Relaxed point defects in GaNbP2SO12 (Cc)

Each is one defect in a periodic cell, named by the atoms that it adds and removes. Nearby atoms may have rearranged, and its site needn't be the most stable one. Unless it was free, the lattice is the bulk crystal's, which may come from another functional.

Ru in place of one Ga atom (Ga5Nb6O72P12RuS6, atomic moments summing to 0.9 μB), loosely relaxed in r2SCAN:
102
Lattice="4.9539 0 -7.3156 -9.8389 0 -7.2246 7.3964 12.8288 -0.0455" pbc="T T T"
O -3.396 1.565 -13.318
P 0.495 5.032 -12.402
O -0.918 5.72 -12.402
O 4.717 12.276 -12.448
P 2.371 8.793 -12.334
S -2.711 0.931 -12.225
O -1.351 1.415 -12.205
O 0.347 3.562 -12.18
O 1.306 9.725 -11.898
O -4.503 3.641 -11.169
O 1.27 5.685 -11.218
O -6.195 1.457 -11.057
O 2.863 7.93 -11.135
Ga -0.022 2.157 -10.951
O -3.394 1.12 -10.929
Ga -0.02 10.705 -10.949
O -1.309 3.247 -10.065
Nb -4.838 2.249 -9.857
Nb 2.539 6.464 -9.909
O -0.426 0.648 -9.803
O -0.386 9.169 -9.838
O 1.347 2.853 -9.658
O 1.368 11.444 -9.65
O 8.556 11.699 -9.053
O 1.142 7.375 -8.989
O -6.155 3.288 -8.95
O 4.021 7.092 -8.801
P 5.422 7.8 -8.778
O -5.055 0.601 -8.662
O 3.487 2.689 -8.717
O -3.361 2.845 -8.738
P -1.949 3.524 -8.736
O 2.353 4.813 -8.729
P -0.071 8.308 -8.656
P 7.31 12.586 -8.702
S 2.192 3.333 -8.598
O -3.836 7.053 -8.625
O 3.498 11.338 -8.634
S 2.186 11.949 -8.576
O -2.077 4.992 -8.492
O 5.253 9.263 -8.537
O 6.196 11.709 -8.274
O -1.206 7.485 -8.183
O -1.179 2.84 -7.568
O 6.184 7.131 -7.596
O -1.201 11.298 -7.582
O 0.441 0.598 -7.453
O 0.504 9.163 -7.488
Ru 4.911 2.134 -7.354
O 8.939 7.313 -7.419
Ga 4.877 10.693 -7.351
O 1.582 3.151 -7.267
Ga -2.514 6.408 -7.299
O 1.542 11.76 -7.261
O 3.596 9.613 -6.451
O 4.61 3.841 -6.36
O -3.801 5.316 -6.407
O 3.556 1.127 -6.334
Nb 7.436 6.343 -6.284
Nb 0.071 10.597 -6.255
Nb 0.063 2.063 -6.244
O -2.963 7.919 -6.17
O 4.48 12.209 -6.219
O 6.312 10.035 -6.061
O -1.121 5.746 -5.991
O -1.296 9.622 -5.363
O -1.321 1.125 -5.34
O 6.02 5.569 -5.249
O 7.315 8.038 -5.183
O -0.146 3.739 -5.104
P 4.822 4.581 -5.071
P 2.94 9.314 -5.138
O 1.539 10.014 -5.107
P -2.565 0.235 -4.999
P 2.901 0.8 -5.024
O 1.485 1.468 -5.043
O 1.009 5.833 -4.983
S 7.129 9.506 -5
O 8.437 10.125 -5.031
S -0.296 5.214 -4.939
O 2.801 7.842 -4.927
O 10.187 12.154 -4.893
O 3.61 5.313 -4.643
O -3.659 1.114 -4.531
O 3.714 9.964 -3.956
O 5.359 12.185 -3.869
Ga 2.403 6.452 -3.703
O 6.472 9.63 -3.685
O -0.927 5.368 -3.615
O 1.163 7.559 -2.772
O 8.496 11.742 -2.835
Nb 4.965 10.727 -2.65
O 2.013 4.995 -2.521
O 3.928 7.026 -2.506
O 4.702 9.062 -1.496
O 6.448 11.229 -1.494
P 7.834 11.955 -1.508
P 2.338 4.031 -1.434
S 4.653 7.574 -1.387
O 0.208 0.576 -1.223
O 1.265 3.024 -1.243
O 2.658 4.784 -0.111

Ru in place of one Ga atom (Ga5Nb6O72P12RuS6, charge +2, atomic moments summing to 2.8 μB), loosely relaxed in r2SCAN:
102
Lattice="4.9539 0 -7.3156 -9.8389 0 -7.2246 7.3964 12.8288 -0.0455" pbc="T T T"
O -3.446 1.218 -13.537
P 0.509 5.102 -12.368
O -0.948 5.69 -12.399
O 5.022 12.328 -12.366
S -2.722 0.931 -12.267
P 2.386 8.858 -12.338
O -1.549 1.763 -12.231
O 0.481 3.628 -12.111
O 0.504 12.216 -12.051
O 1.165 9.598 -11.934
O 1.214 5.839 -11.192
O 2.934 7.989 -11.159
O -3.597 1.1 -11.107
O -6.273 1.645 -11.056
Ga 0.023 2.189 -10.965
O -4.493 3.739 -10.97
Ga -0.039 10.715 -10.95
O -1.146 3.325 -9.985
O -0.442 0.663 -9.873
Nb 2.547 6.559 -9.934
Nb -4.846 2.219 -9.782
O -0.536 9.201 -9.845
O 1.403 11.225 -9.66
O 1.591 2.663 -9.632
O 8.528 11.713 -9.052
O 1.227 7.587 -9.013
O -5.157 0.503 -8.785
O -3.251 2.648 -8.8
O 2.215 4.839 -8.769
O 4.062 7.056 -8.817
P 5.455 7.778 -8.758
O -6.1 3.225 -8.738
P -1.934 3.524 -8.728
P -0.141 8.294 -8.722
O 3.533 11.337 -8.66
P 7.266 12.608 -8.75
S 2.21 3.384 -8.552
O -3.796 7.207 -8.583
O 5.266 9.251 -8.616
S 2.184 11.839 -8.619
O 3.659 2.973 -8.533
O -2.313 4.938 -8.505
O -1.129 7.256 -8.36
O 6.151 11.731 -8.338
O 0.357 0.642 -7.496
O -1.18 2.931 -7.502
O 6.146 7.189 -7.487
O 8.907 7.265 -7.464
O 0.206 9.161 -7.463
O -1.253 11.484 -7.476
O 7.492 4.792 -7.387
Ga 4.897 10.651 -7.386
Ru 4.945 2.097 -7.336
Ga -2.485 6.425 -7.314
O 1.555 11.679 -7.299
O 1.61 3.135 -7.244
O 3.595 9.541 -6.503
O -3.808 5.441 -6.365
O 3.603 1.219 -6.305
Nb 0.001 2.059 -6.232
O 4.95 3.653 -6.203
Nb 7.432 6.403 -6.238
O -2.716 8.019 -6.244
O 6.335 9.949 -6.157
Nb 0.063 10.602 -6.223
O 4.51 12.134 -6.213
O -1.087 5.649 -6.062
O -1.394 1.147 -5.341
O 6.013 5.621 -5.165
P 2.961 9.265 -5.174
O -1.378 9.865 -5.228
O 1.51 9.879 -5.172
O 1.461 1.403 -5.087
O -0.08 3.719 -5.055
O 7.471 8.099 -5.147
P -2.629 0.22 -5.022
P 2.894 0.862 -4.965
P 4.902 4.57 -4.964
S 7.132 9.557 -5.027
O 8.368 10.317 -5.021
S -0.299 5.197 -4.946
O 0.983 5.871 -4.947
O 3.565 5.179 -4.79
O 2.914 7.811 -4.847
O -3.79 1.076 -4.673
O 3.676 10.063 -4.041
O 6.403 9.663 -3.753
O 5.286 12.254 -3.83
O -1.001 5.365 -3.657
Ga 2.449 6.356 -3.705
O 8.554 11.867 -2.754
O 1.288 7.446 -2.674
Nb 4.899 10.73 -2.684
O 2.054 4.796 -2.557
O 4.03 6.758 -2.508
O 4.502 8.989 -1.667
O 6.447 11.197 -1.518
P 7.793 11.959 -1.47
P 2.383 3.983 -1.358
S 4.638 7.52 -1.434
O 0.005 0.624 -1.215
O 1.338 2.876 -1.153

Ru in place of one Ga atom (Ga5Nb6O72P12RuS6, charge +2, atomic moments summing to 2.8 μB), relaxed in HSE06:
102
Lattice="4.9539 0 -7.3156 -9.8389 0 -7.2246 7.3964 12.8288 -0.0455" pbc="T T T"
O -3.396 1.292 -13.568
O -0.94 5.718 -12.433
O 4.99 12.344 -12.42
S -2.743 0.937 -12.282
P 0.505 5.114 -12.342
P 2.396 8.858 -12.338
O -1.579 1.753 -12.159
O 0.447 3.644 -12.093
O 0.465 12.221 -12.067
O 1.176 9.627 -12
O -3.677 1.083 -11.177
O -6.297 1.637 -11.051
O 1.159 5.844 -11.136
O 2.865 7.996 -11.122
Ga 0.044 2.185 -10.955
O -4.544 3.726 -10.974
Ga -0.012 10.705 -10.955
O -0.381 0.644 -9.869
O -1.088 3.31 -9.923
Nb 2.522 6.55 -9.93
O -0.45 9.173 -9.856
Nb -4.866 2.208 -9.798
O 1.654 2.648 -9.688
O 1.483 11.225 -9.734
O 8.562 11.715 -8.993
O -3.259 2.628 -8.867
O 4.066 6.998 -8.857
O 1.243 7.545 -8.94
O -5.154 0.494 -8.813
O 2.239 4.807 -8.795
O -6.113 3.18 -8.735
P -1.948 3.499 -8.718
P 5.439 7.747 -8.734
P -0.124 8.276 -8.711
P 7.269 12.582 -8.744
S 2.216 3.36 -8.581
O 5.201 9.207 -8.582
O 3.527 11.35 -8.61
S 2.185 11.839 -8.648
O 3.648 2.942 -8.498
O -2.337 4.906 -8.488
O -3.819 7.186 -8.53
O -1.144 7.259 -8.394
O 6.156 11.675 -8.409
O 0.275 0.613 -7.461
O -1.249 2.889 -7.468
O 8.853 7.301 -7.493
O 7.538 4.82 -7.408
O 6.099 7.156 -7.45
O 0.176 9.157 -7.449
Ga 4.915 10.647 -7.384
O -1.307 11.463 -7.432
O 1.481 11.667 -7.378
Ru 4.956 2.104 -7.332
O 1.551 3.107 -7.319
Ga -2.462 6.409 -7.311
O 3.636 9.59 -6.426
O 3.668 1.202 -6.291
O -3.748 5.449 -6.299
Nb -0.026 2.057 -6.231
O 4.894 3.64 -6.197
Nb 7.432 6.407 -6.247
O -2.662 8.007 -6.234
O 6.39 9.961 -6.193
Nb 0.043 10.594 -6.229
O 4.594 12.174 -6.235
O -0.989 5.663 -6.141
O -1.37 1.174 -5.265
O 1.486 1.433 -5.152
O 6.068 5.56 -5.179
O 7.44 8.093 -5.158
O -1.341 9.84 -5.195
O 1.507 9.938 -5.194
O -0.071 3.734 -5.089
P 2.945 9.305 -5.136
P -2.618 0.24 -5.02
P 2.897 0.863 -4.978
P 4.901 4.573 -4.972
S -0.296 5.201 -4.976
S 7.119 9.546 -5.035
O 8.35 10.29 -4.961
O 0.975 5.867 -4.884
O 3.604 5.26 -4.803
O 2.855 7.853 -4.833
O -3.795 1.089 -4.713
O 3.619 10.075 -3.962
O -1.086 5.366 -3.752
O 6.333 9.657 -3.806
O 5.235 12.255 -3.82
Ga 2.46 6.383 -3.695
Nb 4.886 10.746 -2.672
O 8.624 11.855 -2.698
O 2.113 4.79 -2.574
O 1.324 7.439 -2.614
O 4.054 6.844 -2.532
O 4.569 9.021 -1.632
O 6.456 11.232 -1.566
P 7.809 11.963 -1.456
P 2.399 3.992 -1.36
S 4.642 7.551 -1.423
O 0.057 0.638 -1.194
O 1.308 2.939 -1.13

Ru in place of one Ga atom (Ga5Nb6O72P12RuS6, charge +1, atomic moments summing to 1.9 μB), loosely relaxed in HSE06:
102
Lattice="4.9539 0 -7.3156 -9.8389 0 -7.2246 7.3964 12.8288 -0.0455" pbc="T T T"
O -3.424 1.481 -13.41
P 0.498 5.069 -12.363
O -0.907 5.766 -12.419
O 4.773 12.306 -12.449
S -2.728 0.938 -12.259
P 2.388 8.82 -12.337
O -1.424 1.527 -12.23
O 0.33 3.608 -12.135
O 1.275 9.714 -11.961
O 1.225 5.729 -11.157
O -6.189 1.483 -11.113
O -4.582 3.673 -11.069
O 2.833 7.954 -11.118
O -3.469 1.152 -11.018
Ga 0 2.157 -10.966
Ga -0.009 10.694 -10.961
O -1.251 3.215 -10
O -0.357 0.621 -9.852
Nb 2.53 6.496 -9.915
O -0.357 9.15 -9.859
Nb -4.861 2.214 -9.841
O 1.484 2.799 -9.712
O 1.445 11.359 -9.724
O 8.579 11.697 -8.984
O -6.215 3.123 -8.867
O 1.188 7.408 -8.94
O -3.367 2.777 -8.78
O 2.384 4.794 -8.756
O 4.014 7.05 -8.806
O -5.063 0.536 -8.749
P -1.968 3.495 -8.721
P 5.413 7.752 -8.744
P -0.089 8.28 -8.682
P 7.3 12.57 -8.724
O 3.53 2.701 -8.627
S 2.206 3.342 -8.606
O -3.881 7.04 -8.563
O 3.503 11.308 -8.609
S 2.192 11.889 -8.626
O -2.165 4.945 -8.483
O 5.241 9.21 -8.517
O 6.176 11.682 -8.366
O -1.208 7.397 -8.301
O 0.341 0.602 -7.453
O -1.241 2.828 -7.519
O 6.145 7.085 -7.543
O 0.352 9.159 -7.469
O -1.256 11.389 -7.504
O 8.891 7.399 -7.401
Ga 4.911 10.672 -7.356
O 1.492 11.724 -7.351
Ru 4.904 2.126 -7.335
O 1.539 3.137 -7.328
Ga -2.491 6.402 -7.301
O 3.65 1.08 -6.368
O 3.648 9.629 -6.384
Nb 0.015 2.063 -6.252
O 4.547 3.735 -6.256
O -3.746 5.353 -6.331
Nb 7.448 6.362 -6.275
Nb 0.052 10.602 -6.255
O -2.839 7.95 -6.196
O 4.573 12.22 -6.241
O -1.02 5.756 -6.066
O 6.383 10.033 -6.123
O -1.302 1.145 -5.274
O 6.103 5.435 -5.298
O -1.288 9.69 -5.29
O 1.532 1.503 -5.151
O 7.266 8.032 -5.171
O 1.534 10.054 -5.157
O -0.15 3.741 -5.129
P 2.935 9.349 -5.104
P -2.573 0.253 -5.01
P 2.907 0.807 -5.047
P 4.836 4.572 -5.033
S -0.281 5.213 -4.967
S 7.117 9.507 -5.015
O 8.427 10.094 -4.99
O 1.033 5.79 -4.942
O 2.757 7.894 -4.865
O 10.175 12.171 -4.917
O 3.693 5.43 -4.682
O -3.697 1.141 -4.648
O 3.659 10.018 -3.901
O 5.271 12.228 -3.836
O -0.982 5.39 -3.692
Ga 2.419 6.445 -3.691
O 6.406 9.675 -3.747
O 8.576 11.766 -2.771
O 1.176 7.472 -2.71
O 2.086 4.872 -2.574
Nb 4.944 10.753 -2.639
O 3.903 7.037 -2.456
O 4.737 9.07 -1.518
O 6.455 11.29 -1.534
P 7.843 11.991 -1.49
P 2.377 4.025 -1.394
S 4.636 7.598 -1.361
O 0.208 0.642 -1.257
O 1.22 3.111 -1.068
O 2.761 4.843 -0.151

Ru in place of one Ga atom (Ga5Nb6O72P12RuS6, atomic moments summing to 1 μB), loosely relaxed in HSE06:
102
Lattice="4.9539 0 -7.3156 -9.8389 0 -7.2246 7.3964 12.8288 -0.0455" pbc="T T T"
O -3.344 1.558 -13.375
O 4.701 12.283 -12.465
P 0.491 5.054 -12.38
O -0.912 5.753 -12.437
P 2.381 8.81 -12.329
S -2.725 0.929 -12.249
O -1.373 1.399 -12.161
O 0.317 3.59 -12.163
O 1.305 9.752 -11.956
O 1.221 5.707 -11.171
O -4.589 3.656 -11.136
O 2.803 7.941 -11.112
O -3.468 1.134 -11.002
O -6.249 1.468 -11.014
Ga -0.004 2.156 -10.954
Ga 0.002 10.707 -10.95
O -1.263 3.224 -10.015
Nb -4.866 2.246 -9.857
Nb 2.522 6.464 -9.904
O -0.31 9.146 -9.854
O -0.338 0.634 -9.8
O 1.422 2.843 -9.721
O 1.427 11.427 -9.695
O 8.587 11.684 -8.982
O -6.144 3.25 -8.888
O 1.178 7.371 -8.924
O -3.359 2.806 -8.778
O 4.027 7.052 -8.841
P 5.413 7.777 -8.757
O -5.051 0.582 -8.689
O 3.491 2.697 -8.681
P -1.956 3.497 -8.718
O 2.357 4.8 -8.747
P -0.061 8.292 -8.659
P 7.32 12.564 -8.693
S 2.2 3.327 -8.623
O -3.846 7.06 -8.586
O 3.487 11.336 -8.586
S 2.183 11.941 -8.594
O -2.108 4.955 -8.466
O 5.204 9.231 -8.524
O -1.208 7.455 -8.253
O 6.19 11.678 -8.344
O -1.221 2.806 -7.534
O 6.13 7.118 -7.545
O 8.878 7.307 -7.487
O 0.431 9.161 -7.465
O -1.258 11.288 -7.53
O 0.373 0.569 -7.411
Ru 4.933 2.132 -7.356
O 7.572 4.787 -7.424
Ga 4.9 10.688 -7.351
O 1.53 3.122 -7.335
Ga -2.492 6.408 -7.299
O 1.48 11.756 -7.319
O 4.663 3.836 -6.354
O 3.637 9.646 -6.39
O 3.614 1.134 -6.279
O -3.752 5.341 -6.349
Nb 7.419 6.338 -6.286
Nb 0.047 2.061 -6.241
O -2.889 7.942 -6.181
Nb 0.046 10.603 -6.249
O 4.573 12.228 -6.224
O 6.381 10.035 -6.122
O -1.047 5.765 -6.048
O -1.295 1.15 -5.268
O -1.27 9.634 -5.301
O 6.061 5.549 -5.213
O 7.317 8.046 -5.2
O 1.49 1.499 -5.087
O -0.141 3.755 -5.14
P 4.828 4.594 -5.077
P 2.928 9.35 -5.111
O 1.536 10.062 -5.137
P -2.552 0.256 -4.992
P 2.895 0.816 -5.013
S -0.293 5.218 -4.962
S 7.128 9.506 -5.021
O 8.427 10.118 -4.986
O 1.005 5.827 -4.933
O 2.756 7.887 -4.903
O 10.144 12.178 -4.883
O 3.623 5.371 -4.722
O -3.669 1.134 -4.597
O 3.661 10.001 -3.907
O 6.405 9.643 -3.754
O 5.3 12.207 -3.832
O -0.995 5.369 -3.684
Ga 2.431 6.459 -3.702
O 8.541 11.715 -2.778
O 1.214 7.536 -2.71
O 3.989 7.043 -2.561
Nb 4.946 10.733 -2.641
O 2.101 4.966 -2.545
O 4.712 9.057 -1.51
O 6.446 11.212 -1.527
P 7.827 11.942 -1.489
P 2.348 4.017 -1.431
S 4.654 7.578 -1.409
O 1.257 3.024 -1.279
O 0.183 0.557 -1.214

Ru in place of one Ga atom (Ga5Nb6O72P12RuS6, charge +3), relaxed in HSE06:
102
Lattice="4.9539 0 -7.3156 -9.8389 0 -7.2246 7.3964 12.8288 -0.0455" pbc="T T T"
O -3.423 1.232 -13.571
O -0.935 5.736 -12.439
O 4.984 12.327 -12.392
S -2.748 0.916 -12.275
P 0.51 5.121 -12.349
P 2.397 8.861 -12.345
O -1.596 1.749 -12.185
O 0.439 3.651 -12.1
O 0.498 12.241 -12.084
O 1.181 9.634 -11.998
O -3.681 1.087 -11.17
O 1.173 5.841 -11.142
O 2.874 7.996 -11.135
Ga 0.049 2.189 -10.972
O -4.536 3.721 -10.955
Ga -0.004 10.705 -10.966
O -0.361 0.648 -9.887
O -1.093 3.299 -9.935
Nb 2.528 6.563 -9.938
O -0.477 9.205 -9.854
Nb -4.842 2.193 -9.77
O 1.669 2.655 -9.683
O 1.443 11.243 -9.718
O 1.235 7.566 -8.969
O 8.54 11.696 -8.99
O -3.255 2.639 -8.853
O 4.063 7.019 -8.853
O -5.138 0.489 -8.808
O 2.264 4.81 -8.778
P 7.261 12.592 -8.752
O -6.122 3.147 -8.701
P -1.934 3.512 -8.723
P 5.446 7.748 -8.736
P -0.132 8.287 -8.726
S 2.218 3.368 -8.572
O 5.239 9.214 -8.599
O 3.506 11.316 -8.623
S 2.176 11.831 -8.638
O 3.658 2.928 -8.485
O -2.323 4.918 -8.5
O -3.822 7.188 -8.537
O -1.147 7.268 -8.402
O 6.127 11.71 -8.421
O 0.278 0.621 -7.471
O -1.241 2.9 -7.472
O 8.84 7.281 -7.514
O 0.174 9.167 -7.459
O 7.522 4.812 -7.387
O 6.1 7.165 -7.44
Ga 4.92 10.643 -7.399
O -1.303 11.472 -7.43
O 1.484 11.679 -7.361
Ru 4.96 2.092 -7.328
O 1.56 3.106 -7.31
Ga -2.461 6.418 -7.314
O 3.653 9.562 -6.441
O 3.665 1.284 -6.272
O -3.75 5.451 -6.311
Nb -0.044 2.056 -6.233
O 4.951 3.6 -6.191
Nb 7.442 6.445 -6.238
O -2.667 8.019 -6.246
O 6.406 9.982 -6.2
Nb 0.063 10.574 -6.217
O 4.577 12.154 -6.234
O -0.999 5.669 -6.127
O -1.379 1.157 -5.276
O 6.068 5.56 -5.176
O 7.454 8.12 -5.151
P 2.961 9.275 -5.154
O -1.338 9.843 -5.199
O 1.519 9.903 -5.202
O 1.477 1.432 -5.138
O -0.09 3.727 -5.088
P -2.638 0.234 -5.031
P 4.925 4.566 -4.954
S -0.297 5.198 -4.972
S 7.128 9.578 -5.037
O 8.359 10.325 -4.963
P 2.884 0.885 -4.948
O 0.986 5.845 -4.895
O 3.595 5.2 -4.828
O 2.882 7.826 -4.837
O -3.808 1.1 -4.747
O 3.623 10.064 -3.981
O 3.534 1.658 -3.813
O 6.345 9.695 -3.808
O 5.199 12.264 -3.812
O -1.066 5.373 -3.736
Ga 2.455 6.363 -3.705
Nb 4.856 10.742 -2.687
O 8.602 11.91 -2.697
O 2.118 4.746 -2.572
O 1.332 7.405 -2.607
O 4.063 6.799 -2.545
O 4.546 8.998 -1.665
O 6.44 11.255 -1.543
S 4.637 7.532 -1.444
P 7.801 11.938 -1.443
P 2.424 3.994 -1.335
O 0.016 0.648 -1.149
O 1.291 2.948 -1.065

Hf in place of one Ga atom (Ga5HfNb6O72P12S6, charge +1), loosely relaxed in r2SCAN:
102
Lattice="4.9539 0 -7.3156 -9.8389 0 -7.2246 7.3964 12.8288 -0.0455" pbc="T T T"
O -3.538 1.412 -13.247
P 0.508 5.051 -12.396
O -0.888 5.772 -12.382
P 2.385 8.79 -12.362
O 4.793 12.234 -12.402
O -1.407 1.483 -12.263
S -2.706 0.866 -12.178
O 0.328 3.588 -12.164
O 1.285 9.675 -11.923
O 1.306 5.702 -11.23
O 2.911 7.943 -11.164
O -6.166 1.445 -11.116
O -4.459 3.655 -11.08
Ga -0.051 2.164 -10.974
Ga -0.025 10.652 -10.981
O -3.36 1.066 -10.879
O -1.348 3.218 -10.069
Nb -4.827 2.195 -9.85
Nb 2.567 6.505 -9.939
O -0.441 9.142 -9.862
O -0.44 0.641 -9.843
O 1.319 2.85 -9.655
O 1.37 11.349 -9.662
O 8.541 11.71 -9.057
O -6.158 3.22 -8.957
O 1.17 7.421 -9.031
O 4.019 7.089 -8.776
P 5.427 7.788 -8.776
O -5.1 0.545 -8.708
O -3.376 2.777 -8.709
O 3.45 2.816 -8.684
P -1.981 3.499 -8.74
O 2.259 4.866 -8.729
P -0.095 8.274 -8.698
O 3.511 11.315 -8.663
P 7.289 12.596 -8.724
S 2.109 3.406 -8.598
O -3.88 7.044 -8.604
S 2.186 11.887 -8.606
O -2.144 4.962 -8.51
O 5.276 9.252 -8.54
O 6.18 11.724 -8.284
O -1.189 7.392 -8.244
O -1.194 2.846 -7.566
O 6.208 7.118 -7.606
O -1.184 11.329 -7.594
O 0.42 0.624 -7.483
O 0.434 9.136 -7.505
Hf 4.892 2.125 -7.385
Ga 4.882 10.684 -7.362
O 1.539 3.181 -7.265
Ga -2.512 6.385 -7.311
O 8.975 7.473 -7.307
O 1.558 11.709 -7.282
O 3.6 9.607 -6.459
O 3.512 1.075 -6.359
O -3.793 5.312 -6.405
Nb 7.491 6.401 -6.281
Nb 0.092 10.566 -6.275
Nb 0.024 2.06 -6.243
O 4.538 3.74 -6.186
O -2.908 7.917 -6.206
O 4.452 12.2 -6.231
O 6.302 10.046 -6.063
O -1.084 5.744 -6
O -1.355 1.122 -5.353
O -1.311 9.662 -5.373
O 6.129 5.444 -5.334
O -0.161 3.721 -5.091
O 7.224 8.024 -5.143
P 2.95 9.317 -5.143
O 1.536 9.999 -5.119
O 8.44 10.071 -5.065
P -2.609 0.237 -5.018
P 2.862 0.766 -5.025
O 1.464 1.447 -5.045
P 4.876 4.589 -4.989
O 1.056 5.782 -4.992
S 7.109 9.511 -5.001
S -0.271 5.204 -4.943
O 2.807 7.851 -4.922
O 10.174 12.123 -4.895
O -3.702 1.13 -4.576
O 3.761 5.447 -4.557
O 3.715 9.975 -3.958
O 5.317 12.215 -3.871
Ga 2.407 6.479 -3.7
O 6.48 9.687 -3.682
O -0.897 5.383 -3.615
O 8.497 11.696 -2.876
O 1.124 7.528 -2.789
Nb 4.952 10.748 -2.657
O 2.047 4.952 -2.591
O 3.815 7.098 -2.371
O 4.759 9.113 -1.484
O 6.443 11.287 -1.5
P 7.858 11.919 -1.549
P 2.453 4.123 -1.43
O 0.306 0.577 -1.277
S 4.641 7.635 -1.323
O 1.351 3.196 -1.013
O 2.915 4.939 -0.21

Hf in place of one Ga atom (Ga5HfNb6O72P12S6, charge +1), loosely relaxed in HSE06:
102
Lattice="4.9539 0 -7.3156 -9.8389 0 -7.2246 7.3964 12.8288 -0.0455" pbc="T T T"
O -3.485 1.423 -13.31
P 0.499 5.075 -12.376
O -0.886 5.808 -12.416
P 2.395 8.807 -12.359
O 4.783 12.252 -12.426
S -2.718 0.876 -12.204
O -1.422 1.48 -12.222
O 0.291 3.619 -12.146
O 1.283 9.702 -11.984
O 1.254 5.725 -11.183
O -6.214 1.476 -11.073
O -4.525 3.663 -11.064
O 2.848 7.954 -11.138
O -3.432 1.083 -10.95
Ga -0.031 2.164 -10.974
Ga -0.003 10.656 -10.982
O -1.296 3.2 -10.014
Nb 2.545 6.505 -9.935
O -0.362 9.122 -9.871
O -0.362 0.627 -9.842
Nb -4.848 2.2 -9.845
O 1.398 2.833 -9.719
O 1.427 11.346 -9.709
O 1.202 7.408 -8.964
O 8.567 11.696 -8.988
O -6.125 3.203 -8.884
O -3.37 2.742 -8.751
O 2.262 4.846 -8.753
O 4.022 7.045 -8.812
P 5.418 7.759 -8.755
O -5.093 0.534 -8.731
P -1.985 3.476 -8.718
P -0.082 8.255 -8.695
P 7.296 12.577 -8.717
O 3.46 2.822 -8.641
S 2.117 3.393 -8.625
O -3.884 7.047 -8.565
O 3.499 11.315 -8.616
S 2.183 11.886 -8.622
O -2.178 4.929 -8.489
O 5.234 9.216 -8.523
O 6.169 11.694 -8.356
O -1.191 7.364 -8.307
O 6.157 7.093 -7.559
O -1.238 2.821 -7.523
O 0.37 9.127 -7.478
O -1.243 11.319 -7.541
O 0.351 0.599 -7.444
Hf 4.913 2.125 -7.391
O 8.914 7.461 -7.373
Ga 4.903 10.68 -7.364
O 1.491 3.153 -7.332
Ga -2.491 6.384 -7.313
O 1.494 11.707 -7.34
O -3.748 5.337 -6.35
O 3.645 9.633 -6.397
O 3.567 1.116 -6.308
Nb 7.472 6.398 -6.279
Nb 0.069 10.568 -6.272
Nb 0.005 2.056 -6.238
O 4.622 3.752 -6.209
O -2.836 7.936 -6.214
O 4.539 12.222 -6.239
O -1.021 5.755 -6.054
O 6.377 10.057 -6.132
O -1.331 1.147 -5.282
O 6.163 5.446 -5.278
O -1.283 9.674 -5.313
O 7.227 8.044 -5.173
O 1.534 10.033 -5.156
O 1.469 1.485 -5.08
O -0.158 3.735 -5.12
P 2.938 9.342 -5.118
P -2.601 0.26 -5.014
P 2.859 0.796 -5.009
P 4.889 4.602 -4.998
S -0.272 5.208 -4.964
S 7.11 9.521 -5.028
O 8.434 10.073 -5.022
O 1.048 5.774 -4.949
O 2.767 7.883 -4.897
O 10.149 12.16 -4.875
O -3.716 1.154 -4.644
O 3.762 5.473 -4.637
O 3.658 10.001 -3.909
O 6.411 9.708 -3.757
O 5.249 12.239 -3.838
O -0.961 5.389 -3.68
Ga 2.431 6.471 -3.7
O 8.541 11.671 -2.816
O 1.171 7.493 -2.73
Nb 4.928 10.755 -2.652
O 2.134 4.92 -2.601
O 3.882 7.087 -2.427
O 4.765 9.098 -1.511
O 6.438 11.26 -1.529
P 7.844 11.903 -1.525
P 2.462 4.093 -1.42
O 0.263 0.555 -1.252
S 4.644 7.629 -1.346
O 1.347 3.157 -1.072
O 2.844 4.92 -0.184
